Relaxed structures from a DFT study of Hf(NEtMe)4 adsorbed on TiN(111), with a full layer of NH in the places of the next N

They can include metastable forms and reference structures, such as a clean host or a free molecule. Learned potentials proposed many of the starting structures, and made any amorphous part.

The free adsorbate (C12H32HfN4), relaxed in r2SCAN+rVV10:
49
C12H32HfN4
Hf -0.019 -0.132 -0.201
C 1.652 3.115 1.497
C 0.482 2.787 0.573
N 0.758 1.738 -0.393
C 1.627 2.161 -1.472
H 1.95 2.223 2.052
H 2.516 3.473 0.935
H 1.376 3.892 2.213
H 0.162 3.701 0.046
H -0.374 2.48 1.189
H 1.768 1.345 -2.186
H 1.196 3.012 -2.022
H 2.624 2.467 -1.127
C -0.907 0.801 3.738
C -1.316 -0.055 2.541
N -0.204 -0.603 1.782
C 0.57 -1.577 2.524
H -0.251 1.616 3.424
H -0.376 0.21 4.485
H -1.787 1.231 4.221
H -1.971 -0.87 2.893
H -1.932 0.553 1.863
H 1.119 -1.136 3.367
H 1.305 -2.053 1.871
H -0.071 -2.373 2.934
C -2.048 1.896 -2.304
C -2.71 0.596 -1.89
N -1.854 -0.239 -1.078
C -2.495 -1.502 -0.75
H -1.137 1.703 -2.875
H -1.772 2.493 -1.433
H -2.724 2.485 -2.926
H -3.646 0.815 -1.348
H -3.015 0.04 -2.792
H -1.84 -2.126 -0.126
H -2.736 -2.086 -1.651
H -3.43 -1.358 -0.187
C 1.053 -3.902 -1.635
C 0.937 -2.464 -2.134
N 1.203 -1.463 -1.12
C 2.592 -1.392 -0.705
H 0.805 -4.607 -2.431
H 0.369 -4.07 -0.8
H 2.064 -4.131 -1.296
H -0.074 -2.298 -2.517
H 1.622 -2.322 -2.987
H 3.262 -1.213 -1.56
H 2.94 -2.299 -0.193
H 2.738 -0.559 -0.005

A slab (C12H51HfN80O19Ti76), relaxed in rev-vdW-DF2 with the first 76 atoms held:
239
Lattice="13.0385 0 0 -6.5193 11.2917 0 0 0 34.0476" pbc="T T F"
O 1.715 0.198 5.007
O 6.863 0.792 5.007
O 12.009 1.387 5.007
O 4.118 1.981 5.007
O 9.264 2.576 5.007
O 1.373 3.169 5.007
O 6.519 3.764 5.007
O -1.373 4.358 5.007
O 3.774 4.953 5.007
O 8.921 5.547 5.007
O 1.029 6.142 5.007
O 6.177 6.735 5.007
O -1.715 7.329 5.007
O 3.431 7.924 5.007
O -4.46 8.518 5.007
O 0.686 9.113 5.007
O 5.833 9.707 5.007
O -2.059 10.301 5.007
O 3.088 10.895 5.007
Ti 3.431 0.397 5.958
Ti 8.578 0.99 5.958
Ti 0.686 1.585 5.958
Ti 5.833 2.179 5.958
Ti 10.979 2.773 5.958
Ti 3.088 3.368 5.958
Ti 8.234 3.962 5.958
Ti 0.344 4.556 5.958
Ti 5.49 5.15 5.958
Ti -2.401 5.745 5.958
Ti 2.745 6.339 5.958
Ti 7.892 6.934 5.958
Ti 0 7.527 5.958
Ti 5.147 8.122 5.958
Ti -2.745 8.716 5.958
Ti 2.401 9.311 5.958
Ti -5.49 9.905 5.958
Ti -0.344 10.5 5.958
Ti 4.804 11.094 5.958
N 0 0 7.18
N 5.147 0.595 7.18
N 10.293 1.189 7.18
N 2.401 1.782 7.18
N 7.549 2.377 7.18
N -0.344 2.971 7.18
N 4.804 3.566 7.18
N 9.951 4.16 7.18
N 2.059 4.755 7.18
N 7.205 5.348 7.18
N -0.686 5.943 7.18
N 4.46 6.537 7.18
N -3.431 7.132 7.18
N 1.715 7.726 7.18
N 6.863 8.321 7.18
N -1.029 8.915 7.18
N 4.118 9.508 7.18
N -3.774 10.103 7.18
N 1.373 10.697 7.18
Ti 1.715 0.198 8.401
Ti 6.863 0.792 8.401
Ti 12.009 1.387 8.401
Ti 4.118 1.981 8.401
Ti 9.264 2.576 8.401
Ti 1.373 3.169 8.401
Ti 6.519 3.764 8.401
Ti -1.373 4.358 8.401
Ti 3.774 4.953 8.401
Ti 8.921 5.547 8.401
Ti 1.029 6.142 8.401
Ti 6.177 6.735 8.401
Ti -1.715 7.329 8.401
Ti 3.431 7.924 8.401
Ti -4.46 8.518 8.401
Ti 0.686 9.113 8.401
Ti 5.833 9.707 8.401
Ti -2.059 10.301 8.401
Ti 3.088 10.895 8.401
N 3.431 0.396 9.623
N 8.579 0.991 9.622
N 0.687 1.586 9.623
N 5.834 2.18 9.622
N 10.98 2.774 9.624
N 3.089 3.368 9.623
N 8.236 3.962 9.623
N 0.344 4.556 9.623
N 5.49 5.151 9.623
N -2.402 5.745 9.624
N 2.746 6.339 9.623
N 7.892 6.933 9.623
N 0 7.527 9.623
N 5.147 8.123 9.622
N -2.745 8.716 9.622
N 2.403 9.312 9.622
N -5.49 9.905 9.623
N -0.342 10.5 9.622
N 4.804 11.094 9.623
Ti 0.001 0 10.845
Ti 5.148 0.595 10.845
Ti 10.295 1.19 10.847
Ti 2.403 1.784 10.849
Ti 7.551 2.378 10.848
Ti 4.806 3.565 10.848
Ti 2.062 4.754 10.847
Ti 7.206 5.348 10.845
Ti -0.687 5.942 10.849
Ti 4.463 6.539 10.85
Ti 1.719 7.728 10.844
Ti 6.864 8.32 10.846
Ti -1.03 8.915 10.846
Ti -3.775 10.103 10.846
Ti 1.374 10.699 10.846
Ti -0.342 2.972 10.851
Ti 9.952 4.161 10.851
Ti -3.429 7.131 10.85
Ti 4.119 9.509 10.85
N 1.715 0.196 12.064
N 6.864 0.793 12.065
N 12.009 1.387 12.066
N 4.118 1.982 12.067
N 9.265 2.575 12.068
N 1.375 3.171 12.069
N 6.52 3.764 12.066
N -1.372 4.36 12.072
N 3.774 4.951 12.067
N 8.923 5.546 12.069
N 1.032 6.14 12.062
N 6.176 6.736 12.066
N -1.718 7.328 12.068
N 3.431 7.925 12.069
N -4.461 8.518 12.066
N 0.689 9.114 12.062
N 5.834 9.707 12.066
N -2.059 10.301 12.063
N 3.088 10.897 12.066
Ti 3.436 0.392 13.294
Ti 8.58 0.992 13.299
Ti 0.687 1.581 13.293
Ti 5.833 2.177 13.295
Ti 10.979 2.775 13.3
Ti 3.086 3.369 13.309
Ti 8.233 3.963 13.297
Ti 0.348 4.553 13.302
Ti 5.49 5.149 13.295
Ti -2.395 5.745 13.317
Ti 2.745 6.344 13.299
Ti 7.887 6.932 13.293
Ti -0.003 7.53 13.283
Ti 5.146 8.124 13.3
Ti -2.745 8.715 13.299
Ti 2.402 9.312 13.302
Ti -5.49 9.904 13.299
Ti -0.34 10.502 13.292
Ti 4.806 11.098 13.295
N 0.002 0 14.382
N 5.148 0.592 14.38
N 10.295 1.188 14.383
N 2.402 1.775 14.372
N 7.548 2.377 14.381
N -0.341 2.968 14.38
N 4.804 3.564 14.38
N 9.949 4.159 14.386
N 2.058 4.759 14.385
N 7.204 5.348 14.382
N -0.677 5.946 14.38
N 4.46 6.537 14.38
N -3.435 7.132 14.381
N 1.708 7.724 14.375
N 6.862 8.319 14.382
N -1.027 8.915 14.367
N 4.12 9.511 14.378
N -3.772 10.102 14.383
N 1.372 10.696 14.383
H 5.155 0.589 15.404
H 10.297 1.185 15.407
H 2.389 1.731 15.393
H 7.548 2.374 15.405
H -0.341 2.948 15.403
H 4.84 3.555 15.403
H 9.924 4.15 15.409
H 2.093 4.822 15.407
H 7.206 5.348 15.406
H -0.562 5.969 15.398
H 4.492 6.518 15.403
H -3.483 7.133 15.403
H 1.651 7.732 15.396
H 6.864 8.315 15.407
H -1.016 8.943 15.388
H 4.139 9.531 15.4
H -3.774 10.101 15.407
H 1.367 10.707 15.408
H 6.519 11.289 15.406
H 3.057 3.1 16.744
H -1.794 7.167 16.663
H -1.386 4.607 16.922
H 3.091 7.555 16.881
H 1.355 3.368 17.102
H 4.632 4.833 17.205
H 2.736 9.272 17.193
H 0.001 8.841 17.335
C 2.359 3.367 17.563
C -1.453 7.263 17.715
C 3.125 8.34 17.657
H -1.656 9.418 17.665
H 4.197 8.508 17.886
C -0.902 8.665 17.94
N 2.673 4.712 18.038
C -1.092 4.888 17.955
N -0.494 6.216 18.031
H 2.185 1.296 18.22
C 4.11 4.921 18.181
H -0.385 4.113 18.311
H -2.362 7.124 18.341
C 2.412 2.287 18.648
H -1.995 4.811 18.595
H 4.322 5.927 18.577
Hf 1.399 6.143 18.81
N 2.342 7.955 18.82
H 4.583 4.196 18.873
H -0.631 8.824 18.996
H 3.407 2.228 19.114
H 1.678 2.497 19.442
H 2.093 9.955 19.435
C 2.337 8.962 19.873
H 4.497 9.32 19.999
H 1.526 8.724 20.58
H -1.006 5.917 20.75
C 3.652 9.06 20.652
N 1.07 5.696 20.779
H 3.079 5.081 20.997
H 3.877 8.099 21.139
H 3.585 9.835 21.432
C -0.204 5.751 21.488
C 2.157 5.175 21.594
H 1.92 4.166 21.992
H -0.407 4.768 21.965
H -0.146 7.84 22.105
H 2.395 5.824 22.458
C -0.286 6.846 22.557
H -1.269 6.829 23.05
H 0.479 6.717 23.336

A slab (C12H51HfN80O19Ti76), relaxed in vdW-DF2 with the first 76 atoms held:
239
Lattice="13.3432 0 0 -6.6716 11.5556 0 0 0 34.8432" pbc="T T F"
O 1.756 0.203 5.124
O 7.023 0.811 5.124
O 12.289 1.419 5.124
O 4.214 2.027 5.124
O 9.48 2.636 5.124
O 1.405 3.243 5.124
O 6.671 3.852 5.124
O -1.405 4.46 5.124
O 3.862 5.069 5.124
O 9.13 5.676 5.124
O 1.054 6.285 5.124
O 6.321 6.893 5.124
O -1.756 7.5 5.124
O 3.511 8.109 5.124
O -4.564 8.717 5.124
O 0.702 9.326 5.124
O 5.97 9.933 5.124
O -2.107 10.542 5.124
O 3.16 11.15 5.124
Ti 3.511 0.406 6.098
Ti 8.778 1.014 6.098
Ti 0.702 1.622 6.098
Ti 5.97 2.23 6.098
Ti 11.236 2.838 6.098
Ti 3.16 3.446 6.098
Ti 8.427 4.055 6.098
Ti 0.351 4.663 6.098
Ti 5.618 5.271 6.098
Ti -2.457 5.879 6.098
Ti 2.809 6.487 6.098
Ti 8.076 7.096 6.098
Ti 0 7.703 6.098
Ti 5.267 8.312 6.098
Ti -2.809 8.92 6.098
Ti 2.458 9.529 6.098
Ti -5.618 10.136 6.098
Ti -0.352 10.745 6.098
Ti 4.916 11.353 6.098
N 0 0 7.348
N 5.268 0.609 7.348
N 10.534 1.216 7.348
N 2.458 1.824 7.348
N 7.725 2.433 7.348
N -0.352 3.041 7.348
N 4.916 3.649 7.348
N 10.183 4.257 7.348
N 2.107 4.866 7.348
N 7.373 5.473 7.348
N -0.702 6.082 7.348
N 4.564 6.69 7.348
N -3.511 7.299 7.348
N 1.756 7.906 7.348
N 7.023 8.515 7.348
N -1.054 9.123 7.348
N 4.214 9.73 7.348
N -3.862 10.339 7.348
N 1.405 10.947 7.348
Ti 1.756 0.203 8.597
Ti 7.023 0.811 8.597
Ti 12.289 1.419 8.597
Ti 4.214 2.027 8.597
Ti 9.48 2.636 8.597
Ti 1.405 3.243 8.597
Ti 6.671 3.852 8.597
Ti -1.405 4.46 8.597
Ti 3.862 5.069 8.597
Ti 9.13 5.676 8.597
Ti 1.054 6.285 8.597
Ti 6.321 6.893 8.597
Ti -1.756 7.5 8.597
Ti 3.511 8.109 8.597
Ti -4.564 8.717 8.597
Ti 0.702 9.326 8.597
Ti 5.97 9.933 8.597
Ti -2.107 10.542 8.597
Ti 3.16 11.15 8.597
N 3.511 0.406 9.847
N 8.779 1.014 9.847
N 0.702 1.622 9.847
N 5.97 2.23 9.847
N 11.236 2.839 9.848
N 3.161 3.446 9.847
N 8.428 4.055 9.847
N 0.351 4.662 9.847
N 5.618 5.271 9.847
N -2.458 5.879 9.848
N 2.81 6.487 9.847
N 8.076 7.095 9.847
N 0 7.703 9.846
N 5.267 8.312 9.847
N -2.81 8.92 9.846
N 2.459 9.529 9.846
N -5.618 10.136 9.847
N -0.351 10.745 9.846
N 4.916 11.353 9.847
Ti 0 -0.001 11.099
Ti 5.268 0.608 11.098
Ti 10.535 1.217 11.101
Ti 2.459 1.826 11.102
Ti 7.726 2.433 11.102
Ti -0.35 3.04 11.103
Ti 4.918 3.649 11.101
Ti 10.183 4.258 11.103
Ti 2.109 4.865 11.1
Ti 7.374 5.473 11.099
Ti -0.703 6.08 11.101
Ti 4.568 6.691 11.103
Ti -3.509 7.297 11.103
Ti 1.758 7.909 11.097
Ti 7.024 8.515 11.1
Ti -1.054 9.124 11.099
Ti 4.214 9.731 11.103
Ti -3.863 10.339 11.099
Ti 1.406 10.949 11.1
N 1.755 0.201 12.344
N 7.023 0.811 12.345
N 12.29 1.419 12.346
N 4.214 2.027 12.345
N 9.481 2.635 12.347
N 1.406 3.244 12.347
N 6.672 3.852 12.345
N -1.405 4.461 12.349
N 3.862 5.067 12.346
N 9.13 5.675 12.347
N 1.055 6.284 12.34
N 6.321 6.893 12.345
N -1.757 7.499 12.346
N 3.511 8.11 12.347
N -4.565 8.717 12.345
N 0.704 9.327 12.341
N 5.97 9.933 12.346
N -2.108 10.542 12.343
N 3.16 11.151 12.346
Ti 3.515 0.402 13.61
Ti 8.78 1.015 13.616
Ti 0.703 1.62 13.611
Ti 5.969 2.228 13.611
Ti 11.236 2.84 13.617
Ti 3.158 3.448 13.621
Ti 8.425 4.055 13.615
Ti 0.355 4.66 13.616
Ti 5.618 5.269 13.612
Ti -2.453 5.879 13.627
Ti 2.809 6.491 13.612
Ti 8.072 7.094 13.61
Ti -0.004 7.705 13.6
Ti 5.266 8.314 13.617
Ti -2.81 8.919 13.614
Ti 2.458 9.529 13.616
Ti -5.618 10.136 13.615
Ti -0.348 10.746 13.609
Ti 4.918 11.357 13.611
N 0.001 0 14.696
N 5.268 0.606 14.694
N 10.535 1.216 14.697
N 2.458 1.818 14.687
N 7.724 2.432 14.695
N -0.349 3.039 14.695
N 4.916 3.648 14.694
N 10.183 4.257 14.7
N 2.106 4.871 14.695
N 7.372 5.473 14.696
N -0.695 6.083 14.692
N 4.564 6.689 14.694
N -3.514 7.298 14.694
N 1.748 7.905 14.686
N 7.022 8.514 14.696
N -1.052 9.123 14.683
N 4.215 9.733 14.692
N -3.861 10.338 14.696
N 1.404 10.945 14.697
H 0 -0.001 15.715
H 5.272 0.603 15.714
H 10.537 1.212 15.717
H 2.452 1.787 15.704
H 7.724 2.43 15.715
H -0.346 3.03 15.715
H 4.941 3.639 15.713
H 10.17 4.252 15.719
H 2.124 4.919 15.713
H 7.374 5.474 15.716
H -0.622 6.094 15.708
H 4.583 6.678 15.713
H -3.541 7.3 15.713
H 1.706 7.908 15.703
H 7.025 8.511 15.716
H -1.045 9.142 15.7
H 4.228 9.752 15.711
H -3.861 10.339 15.716
H 1.402 10.951 15.717
H 3.036 3.202 17.149
H -1.866 7.202 17.136
H 3.135 7.736 17.271
H -1.446 4.679 17.401
H 4.649 4.944 17.524
H 1.361 3.477 17.585
H 2.718 9.434 17.55
H -0.104 8.939 17.736
C 2.381 3.476 17.988
C 3.134 8.53 18.024
H -1.761 9.479 18.065
C -1.518 7.329 18.172
H 4.185 8.74 18.27
N 2.72 4.841 18.445
C -1.143 4.941 18.427
C -0.989 8.759 18.353
C 4.183 5.048 18.517
N -0.532 6.285 18.504
H 2.238 1.407 18.671
H -0.44 4.17 18.764
H -2.408 7.196 18.811
H 4.411 6.052 18.886
C 2.484 2.391 19.085
H -2.034 4.869 19.07
H 4.677 4.334 19.191
N 2.342 8.128 19.202
Hf 1.415 6.271 19.252
H -0.718 8.955 19.395
H 3.494 2.335 19.498
H 2.12 10.148 19.79
H 1.793 2.603 19.906
C 2.314 9.166 20.252
H 4.48 9.457 20.479
H 1.472 8.963 20.92
C 3.605 9.244 21.098
N 1.152 5.833 21.268
H -0.938 5.987 21.311
H 3.185 5.261 21.468
H 3.774 8.297 21.616
H 3.525 10.037 21.847
C -0.115 5.885 22.025
C 2.281 5.337 22.079
H 2.071 4.336 22.487
H -0.12 8.008 22.536
H -0.266 4.931 22.555
H 2.515 5.999 22.924
C -0.2 7.043 23.045
H -1.157 7.014 23.575
H 0.596 6.985 23.79
